Ca4PI5 (I4/mmm)

Ca4PI5 was derived from Mg4AsI5 (I4/mmm; itself a randomly generated crystal) by replacing Mg by Ca, then replacing As by P.

VASP relaxed the cell in PBE+D3(BJ), with PBE PAW potentials (P, Ca_sv, I), a 450 eV cutoff, Gaussian smearing of 0.02 eV. That geometry also served for the hybrid HSE06@PBE (GPAW). A copy was also relaxed with the machine-learned potential PET-OMAD-S+D3(BJ).

Computing times, on virtual CPUs of a shared server
Method | k-points | One run
PBE+D3(BJ) (VASP) | 4×4×4 | not given
GLLB-SC (GPAW) | 4×4×4 | 11 min on 2 CPUs
HSE06@PBE (GPAW) | 3×3×3 | 8 min on 4 CPUs
PET-OMAD-S+D3(BJ) | n/a | under 1 s on 1 CPU
One run is the wall time to compute the 10-atom cell from scratch, at fixed geometry with those k-points, plus any analysis of its bands, orbitals and charges, which differs between methods.

A machine-learned potential finds that this structure, once disturbed, distorts and gains at least 56 meV per atom. Spin-orbit coupling is left out of the properties listed below, though the crystal holds I. The formation energy's elemental references include the I2 molecule and orthorhombic P.

The crystal is tetragonal (I4/mmm). Its primitive cell in fractional coordinates:
a, b, c = 6.097, 6.097, 11.231 Å; α, β, γ = 105.75°, 105.75°, 90°
Ca 0.5 0 0
Ca 0 0.5 0
Ca 0.6315 0.6315 0.263
Ca 0.3685 0.3685 0.737
P 0.5 0.5 0
I 0 0 0
I 0.6525 0.1525 0.3051
I 0.1525 0.6525 0.3051
I 0.8475 0.3475 0.6949
I 0.3475 0.8475 0.6949

Property | Method and value
Band gap (eV) | PBE+D3(BJ) gives 1.98, HSE06@PBE gives 2.99
Formation energy (eV/atom) | PBE+D3(BJ) gives −1.691, PET-OMAD-S+D3(BJ) gives −1.725
Volume per atom (Å³) | PBE+D3(BJ) gives 38.55, PET-OMAD-S+D3(BJ) gives 36.16
Harmonic-mean electron mass (m_e) | PBE+D3(BJ) gives 0.440

In PBE+D3(BJ) the gap is direct; the valence edge is mainly P p; the conduction edge is mainly Ca d. GLLB-SC in the program GPAW disagrees on the band gap, giving 4.06 eV.

At 0 K, PET-OMAD-S+D3(BJ) finds almost no stiffness against one strain.